Relaxed structures from a DFT study of SiCl3CH3 adsorbed on Ir(111)

They can include metastable forms and reference structures, such as a clean host or a free molecule. Learned potentials proposed many of the starting structures, and made any amorphous part.

A slab (CCl3H3Ir96Si), relaxed in rev-vdW-DF2 with the first 64 atoms held:
104
Lattice="10.9144 0 0 -5.4572 9.4522 0 0 0 30" pbc="T T F"
Ir 1.364 0.788 6
Ir 4.093 0.788 6
Ir 6.822 0.788 6
Ir 9.55 0.788 6
Ir 0 3.151 6
Ir 2.729 3.151 6
Ir 5.457 3.151 6
Ir 8.186 3.151 6
Ir -1.364 5.514 6
Ir 1.364 5.514 6
Ir 4.093 5.514 6
Ir 6.822 5.514 6
Ir -2.729 7.877 6
Ir 0 7.877 6
Ir 2.729 7.877 6
Ir 5.457 7.877 6
Ir 0 0 8.228
Ir 2.729 0 8.228
Ir 5.457 0 8.228
Ir 8.186 0 8.228
Ir -1.364 2.363 8.228
Ir 1.364 2.363 8.228
Ir 4.093 2.363 8.228
Ir 6.822 2.363 8.228
Ir -2.729 4.726 8.228
Ir 0 4.726 8.228
Ir 2.729 4.726 8.228
Ir 5.457 4.726 8.228
Ir -4.093 7.089 8.228
Ir -1.364 7.089 8.228
Ir 1.364 7.089 8.228
Ir 4.093 7.089 8.228
Ir 0 1.575 10.456
Ir 2.729 1.575 10.456
Ir 5.457 1.575 10.456
Ir 8.186 1.575 10.456
Ir -1.364 3.938 10.456
Ir 1.364 3.938 10.456
Ir 4.093 3.938 10.456
Ir 6.822 3.938 10.456
Ir -2.729 6.301 10.456
Ir 0 6.301 10.456
Ir 2.729 6.301 10.456
Ir 5.457 6.301 10.456
Ir -4.093 8.665 10.456
Ir -1.364 8.665 10.456
Ir 1.364 8.665 10.456
Ir 4.093 8.665 10.456
Ir 1.364 0.788 12.684
Ir 4.093 0.788 12.684
Ir 6.822 0.788 12.684
Ir 9.55 0.788 12.684
Ir 0 3.151 12.684
Ir 2.729 3.151 12.684
Ir 5.457 3.151 12.684
Ir 8.186 3.151 12.684
Ir -1.364 5.514 12.684
Ir 1.364 5.514 12.684
Ir 4.093 5.514 12.684
Ir 6.822 5.514 12.684
Ir -2.729 7.877 12.684
Ir 0 7.877 12.684
Ir 2.729 7.877 12.684
Ir 5.457 7.877 12.684
Ir 0.006 -0.001 14.915
Ir -1.36 2.361 14.905
Ir 1.365 2.359 14.908
Ir 4.098 2.361 14.897
Ir 6.824 2.361 14.899
Ir -2.726 4.723 14.897
Ir 0.005 4.724 14.901
Ir 2.733 4.724 14.899
Ir 5.462 4.723 14.898
Ir -4.089 7.088 14.905
Ir -1.361 7.088 14.902
Ir 1.368 7.086 14.902
Ir 4.098 7.087 14.899
Ir -2.727 9.449 14.908
Ir 0.004 9.449 14.9
Ir 2.732 9.45 14.9
Ir 0.012 1.573 17.106
Ir 2.75 1.573 17.08
Ir 5.471 1.568 17.082
Ir 8.19 1.566 17.081
Ir -1.354 3.939 17.08
Ir 1.379 3.939 17.082
Ir 4.106 3.932 17.083
Ir 6.834 3.931 17.083
Ir -2.711 6.287 17.08
Ir 0.013 6.294 17.086
Ir 2.742 6.294 17.085
Ir 5.465 6.288 17.08
Ir -4.076 8.651 17.104
Ir -1.344 8.656 17.083
Ir 1.377 8.657 17.084
Ir 4.095 8.651 17.081
H 3.129 1.809 19.775
Cl -0.258 1.755 20.112
Cl -4.041 8.332 20.131
C 2.891 1.669 20.844
Si 1.307 0.746 21.019
H 3.71 1.107 21.315
H 2.807 2.659 21.317
Cl 0.798 0.465 22.983

A slab (CCl3H3Ir96Si), relaxed in rev-vdW-DF2 with the first 64 atoms held:
104
Lattice="10.9144 0 0 -5.4572 9.4522 0 0 0 30" pbc="T T F"
Ir 1.364 0.788 6
Ir 4.093 0.788 6
Ir 6.822 0.788 6
Ir 9.55 0.788 6
Ir 0 3.151 6
Ir 2.729 3.151 6
Ir 5.457 3.151 6
Ir 8.186 3.151 6
Ir -1.364 5.514 6
Ir 1.364 5.514 6
Ir 4.093 5.514 6
Ir 6.822 5.514 6
Ir -2.729 7.877 6
Ir 0 7.877 6
Ir 2.729 7.877 6
Ir 5.457 7.877 6
Ir 0 0 8.228
Ir 2.729 0 8.228
Ir 5.457 0 8.228
Ir 8.186 0 8.228
Ir -1.364 2.363 8.228
Ir 1.364 2.363 8.228
Ir 4.093 2.363 8.228
Ir 6.822 2.363 8.228
Ir -2.729 4.726 8.228
Ir 0 4.726 8.228
Ir 2.729 4.726 8.228
Ir 5.457 4.726 8.228
Ir -4.093 7.089 8.228
Ir -1.364 7.089 8.228
Ir 1.364 7.089 8.228
Ir 4.093 7.089 8.228
Ir 0 1.575 10.456
Ir 2.729 1.575 10.456
Ir 5.457 1.575 10.456
Ir 8.186 1.575 10.456
Ir -1.364 3.938 10.456
Ir 1.364 3.938 10.456
Ir 4.093 3.938 10.456
Ir 6.822 3.938 10.456
Ir -2.729 6.301 10.456
Ir 0 6.301 10.456
Ir 2.729 6.301 10.456
Ir 5.457 6.301 10.456
Ir -4.093 8.665 10.456
Ir -1.364 8.665 10.456
Ir 1.364 8.665 10.456
Ir 4.093 8.665 10.456
Ir 1.364 0.788 12.684
Ir 4.093 0.788 12.684
Ir 6.822 0.788 12.684
Ir 9.55 0.788 12.684
Ir 0 3.151 12.684
Ir 2.729 3.151 12.684
Ir 5.457 3.151 12.684
Ir 8.186 3.151 12.684
Ir -1.364 5.514 12.684
Ir 1.364 5.514 12.684
Ir 4.093 5.514 12.684
Ir 6.822 5.514 12.684
Ir -2.729 7.877 12.684
Ir 0 7.877 12.684
Ir 2.729 7.877 12.684
Ir 5.457 7.877 12.684
Ir -1.361 2.361 14.9
Ir 1.367 2.361 14.9
Ir 4.099 2.359 14.906
Ir 6.823 2.362 14.915
Ir -2.725 4.723 14.905
Ir 0.005 4.724 14.899
Ir 2.731 4.725 14.898
Ir 5.464 4.723 14.906
Ir -4.089 7.087 14.901
Ir -1.359 7.086 14.897
Ir 1.368 7.086 14.899
Ir 4.096 7.088 14.9
Ir -5.453 9.45 14.902
Ir -2.725 9.45 14.901
Ir 0.004 9.451 14.904
Ir 2.732 9.45 14.9
Ir 0.013 1.568 17.085
Ir 2.734 1.566 17.083
Ir 5.466 1.563 17.102
Ir 8.208 1.562 17.082
Ir -1.344 3.93 17.081
Ir 1.376 3.931 17.083
Ir 4.098 3.935 17.081
Ir 6.836 3.937 17.103
Ir -2.714 6.301 17.08
Ir 0.013 6.294 17.083
Ir 2.74 6.295 17.083
Ir 5.468 6.301 17.083
Ir -4.08 8.657 17.085
Ir -1.357 8.652 17.08
Ir 1.381 8.651 17.081
Ir 4.106 8.657 17.085
H 3.704 4.163 19.774
Cl 7.091 4.132 20.139
Cl 5.427 1.25 20.153
C 3.938 4.035 20.845
Si 5.525 3.119 21.035
H 3.118 3.474 21.319
H 4.016 5.029 21.308
Cl 6.019 2.847 23.005

A slab (CCl3H3Ir96Si), relaxed in rev-vdW-DF2 with the first 64 atoms held:
104
Lattice="10.9144 0 0 -5.4572 9.4522 0 0 0 30" pbc="T T F"
Ir 1.364 0.788 6
Ir 4.093 0.788 6
Ir 6.822 0.788 6
Ir 9.55 0.788 6
Ir 0 3.151 6
Ir 2.729 3.151 6
Ir 5.457 3.151 6
Ir 8.186 3.151 6
Ir -1.364 5.514 6
Ir 1.364 5.514 6
Ir 4.093 5.514 6
Ir 6.822 5.514 6
Ir -2.729 7.877 6
Ir 0 7.877 6
Ir 2.729 7.877 6
Ir 5.457 7.877 6
Ir 0 0 8.228
Ir 2.729 0 8.228
Ir 5.457 0 8.228
Ir 8.186 0 8.228
Ir -1.364 2.363 8.228
Ir 1.364 2.363 8.228
Ir 4.093 2.363 8.228
Ir 6.822 2.363 8.228
Ir -2.729 4.726 8.228
Ir 0 4.726 8.228
Ir 2.729 4.726 8.228
Ir 5.457 4.726 8.228
Ir -4.093 7.089 8.228
Ir -1.364 7.089 8.228
Ir 1.364 7.089 8.228
Ir 4.093 7.089 8.228
Ir 0 1.575 10.456
Ir 2.729 1.575 10.456
Ir 5.457 1.575 10.456
Ir 8.186 1.575 10.456
Ir -1.364 3.938 10.456
Ir 1.364 3.938 10.456
Ir 4.093 3.938 10.456
Ir 6.822 3.938 10.456
Ir -2.729 6.301 10.456
Ir 0 6.301 10.456
Ir 2.729 6.301 10.456
Ir 5.457 6.301 10.456
Ir -4.093 8.665 10.456
Ir -1.364 8.665 10.456
Ir 1.364 8.665 10.456
Ir 4.093 8.665 10.456
Ir 1.364 0.788 12.684
Ir 4.093 0.788 12.684
Ir 6.822 0.788 12.684
Ir 9.55 0.788 12.684
Ir 0 3.151 12.684
Ir 2.729 3.151 12.684
Ir 5.457 3.151 12.684
Ir 8.186 3.151 12.684
Ir -1.364 5.514 12.684
Ir 1.364 5.514 12.684
Ir 4.093 5.514 12.684
Ir 6.822 5.514 12.684
Ir -2.729 7.877 12.684
Ir 0 7.877 12.684
Ir 2.729 7.877 12.684
Ir 5.457 7.877 12.684
Ir -1.36 2.36 14.902
Ir 1.368 2.361 14.901
Ir 4.097 2.361 14.903
Ir 6.826 2.36 14.901
Ir -2.724 4.724 14.907
Ir 0.003 4.724 14.908
Ir 2.733 4.724 14.901
Ir 5.461 4.724 14.901
Ir -4.09 7.087 14.902
Ir -1.36 7.086 14.908
Ir 1.369 7.087 14.902
Ir 4.097 7.087 14.899
Ir -5.454 9.45 14.899
Ir 0.004 9.45 14.901
Ir 2.734 9.449 14.899
Ir -2.725 9.45 14.901
Ir 0.016 1.565 17.082
Ir 2.742 1.568 17.085
Ir 5.47 1.568 17.085
Ir 8.196 1.565 17.082
Ir -1.352 3.926 17.092
Ir 1.382 3.928 17.084
Ir 4.106 3.931 17.085
Ir 6.829 3.928 17.083
Ir -2.719 6.296 17.093
Ir 0.017 6.296 17.092
Ir 2.746 6.293 17.082
Ir 5.466 6.293 17.082
Ir -4.081 8.661 17.082
Ir -1.351 8.663 17.083
Ir 1.378 8.661 17.082
Ir 4.106 8.657 17.084
Cl -1.356 3.576 20.367
Cl -3.015 6.466 20.358
Cl 0.318 6.458 20.363
Si -1.352 5.502 21.087
C -1.355 5.506 22.937
H -2.254 4.998 23.311
H -0.465 4.984 23.314
H -1.348 6.54 23.309

A slab (CCl3H3Ir96Si), relaxed in rev-vdW-DF2 with the first 64 atoms held:
104
Lattice="10.9144 0 0 -5.4572 9.4522 0 0 0 30" pbc="T T F"
Ir 1.364 0.788 6
Ir 4.093 0.788 6
Ir 6.822 0.788 6
Ir 9.55 0.788 6
Ir 0 3.151 6
Ir 2.729 3.151 6
Ir 5.457 3.151 6
Ir 8.186 3.151 6
Ir -1.364 5.514 6
Ir 1.364 5.514 6
Ir 4.093 5.514 6
Ir 6.822 5.514 6
Ir -2.729 7.877 6
Ir 0 7.877 6
Ir 2.729 7.877 6
Ir 5.457 7.877 6
Ir 0 0 8.228
Ir 2.729 0 8.228
Ir 5.457 0 8.228
Ir 8.186 0 8.228
Ir -1.364 2.363 8.228
Ir 1.364 2.363 8.228
Ir 4.093 2.363 8.228
Ir 6.822 2.363 8.228
Ir -2.729 4.726 8.228
Ir 0 4.726 8.228
Ir 2.729 4.726 8.228
Ir 5.457 4.726 8.228
Ir -4.093 7.089 8.228
Ir -1.364 7.089 8.228
Ir 1.364 7.089 8.228
Ir 4.093 7.089 8.228
Ir 0 1.575 10.456
Ir 2.729 1.575 10.456
Ir 5.457 1.575 10.456
Ir 8.186 1.575 10.456
Ir -1.364 3.938 10.456
Ir 1.364 3.938 10.456
Ir 4.093 3.938 10.456
Ir 6.822 3.938 10.456
Ir -2.729 6.301 10.456
Ir 0 6.301 10.456
Ir 2.729 6.301 10.456
Ir 5.457 6.301 10.456
Ir -4.093 8.665 10.456
Ir -1.364 8.665 10.456
Ir 1.364 8.665 10.456
Ir 4.093 8.665 10.456
Ir 1.364 0.788 12.684
Ir 4.093 0.788 12.684
Ir 6.822 0.788 12.684
Ir 9.55 0.788 12.684
Ir 0 3.151 12.684
Ir 2.729 3.151 12.684
Ir 5.457 3.151 12.684
Ir 8.186 3.151 12.684
Ir -1.364 5.514 12.684
Ir 1.364 5.514 12.684
Ir 4.093 5.514 12.684
Ir 6.822 5.514 12.684
Ir -2.729 7.877 12.684
Ir 0 7.877 12.684
Ir 2.729 7.877 12.684
Ir 5.457 7.877 12.684
Ir -1.361 2.361 14.9
Ir 1.367 2.361 14.899
Ir 4.098 2.36 14.898
Ir 6.826 2.361 14.899
Ir -2.724 4.723 14.899
Ir 0.004 4.723 14.899
Ir 2.733 4.724 14.902
Ir 5.462 4.723 14.899
Ir -4.089 7.089 14.907
Ir -1.361 7.09 14.909
Ir 1.367 7.086 14.902
Ir 4.097 7.086 14.901
Ir -5.452 9.449 14.905
Ir -2.725 9.447 14.914
Ir 0.002 9.449 14.906
Ir 2.732 9.451 14.897
Ir 0.01 1.575 17.082
Ir 2.741 1.579 17.081
Ir 5.473 1.575 17.081
Ir 8.199 1.568 17.083
Ir -1.352 3.931 17.083
Ir 1.377 3.932 17.084
Ir 4.106 3.932 17.084
Ir 6.835 3.931 17.084
Ir -2.717 6.284 17.081
Ir 0.018 6.287 17.082
Ir 2.741 6.294 17.086
Ir 5.465 6.288 17.081
Ir -4.086 8.656 17.103
Ir -1.346 8.657 17.105
Ir 1.386 8.656 17.08
Ir 4.098 8.656 17.08
H 2.739 2.035 19.78
Cl -4.383 8.538 20.145
Cl -1.054 8.536 20.123
C 2.744 1.763 20.85
Si -2.713 9.382 21.029
H 1.849 2.19 21.326
H 3.645 2.189 21.317
Cl -2.698 8.804 22.995

A slab (CCl3H3Ir96Si), relaxed in rev-vdW-DF2 with the first 64 atoms held:
104
Lattice="10.9144 0 0 -5.4572 9.4522 0 0 0 30" pbc="T T F"
Ir 1.364 0.788 6
Ir 4.093 0.788 6
Ir 6.822 0.788 6
Ir 9.55 0.788 6
Ir 0 3.151 6
Ir 2.729 3.151 6
Ir 5.457 3.151 6
Ir 8.186 3.151 6
Ir -1.364 5.514 6
Ir 1.364 5.514 6
Ir 4.093 5.514 6
Ir 6.822 5.514 6
Ir -2.729 7.877 6
Ir 0 7.877 6
Ir 2.729 7.877 6
Ir 5.457 7.877 6
Ir 0 0 8.228
Ir 2.729 0 8.228
Ir 5.457 0 8.228
Ir 8.186 0 8.228
Ir -1.364 2.363 8.228
Ir 1.364 2.363 8.228
Ir 4.093 2.363 8.228
Ir 6.822 2.363 8.228
Ir -2.729 4.726 8.228
Ir 0 4.726 8.228
Ir 2.729 4.726 8.228
Ir 5.457 4.726 8.228
Ir -4.093 7.089 8.228
Ir -1.364 7.089 8.228
Ir 1.364 7.089 8.228
Ir 4.093 7.089 8.228
Ir 0 1.575 10.456
Ir 2.729 1.575 10.456
Ir 5.457 1.575 10.456
Ir 8.186 1.575 10.456
Ir -1.364 3.938 10.456
Ir 1.364 3.938 10.456
Ir 4.093 3.938 10.456
Ir 6.822 3.938 10.456
Ir -2.729 6.301 10.456
Ir 0 6.301 10.456
Ir 2.729 6.301 10.456
Ir 5.457 6.301 10.456
Ir -4.093 8.665 10.456
Ir -1.364 8.665 10.456
Ir 1.364 8.665 10.456
Ir 4.093 8.665 10.456
Ir 1.364 0.788 12.684
Ir 4.093 0.788 12.684
Ir 6.822 0.788 12.684
Ir 9.55 0.788 12.684
Ir 0 3.151 12.684
Ir 2.729 3.151 12.684
Ir 5.457 3.151 12.684
Ir 8.186 3.151 12.684
Ir -1.364 5.514 12.684
Ir 1.364 5.514 12.684
Ir 4.093 5.514 12.684
Ir 6.822 5.514 12.684
Ir -2.729 7.877 12.684
Ir 0 7.877 12.684
Ir 2.729 7.877 12.684
Ir 5.457 7.877 12.684
Ir 5.461 0 14.907
Ir 8.189 0.001 14.909
Ir -1.362 2.36 14.906
Ir 1.368 2.362 14.897
Ir 4.098 2.361 14.905
Ir 6.826 2.358 14.914
Ir -2.724 4.724 14.898
Ir 0.005 4.724 14.899
Ir 2.732 4.724 14.9
Ir 5.46 4.724 14.899
Ir -4.089 7.087 14.902
Ir -1.36 7.086 14.899
Ir 1.369 7.086 14.899
Ir 4.097 7.087 14.899
Ir -5.454 9.45 14.902
Ir -2.724 9.449 14.901
Ir 0.021 1.567 17.08
Ir 2.734 1.567 17.08
Ir 5.464 1.567 17.103
Ir 8.204 1.568 17.105
Ir -1.349 3.938 17.081
Ir 1.377 3.931 17.083
Ir 4.103 3.938 17.082
Ir 6.834 3.943 17.08
Ir -2.715 6.295 17.084
Ir 0.013 6.294 17.084
Ir 2.741 6.294 17.083
Ir 5.47 6.295 17.084
Ir 1.376 8.647 17.081
Ir -4.08 8.657 17.086
Ir -1.356 8.652 17.081
Ir 4.111 8.65 17.082
H 6.851 4.407 19.778
Cl 8.497 1.447 20.122
Cl 5.169 1.468 20.154
C 6.857 4.136 20.849
Si 6.845 2.303 21.032
H 5.966 4.57 21.326
H 7.761 4.558 21.312
Cl 6.864 1.73 22.999
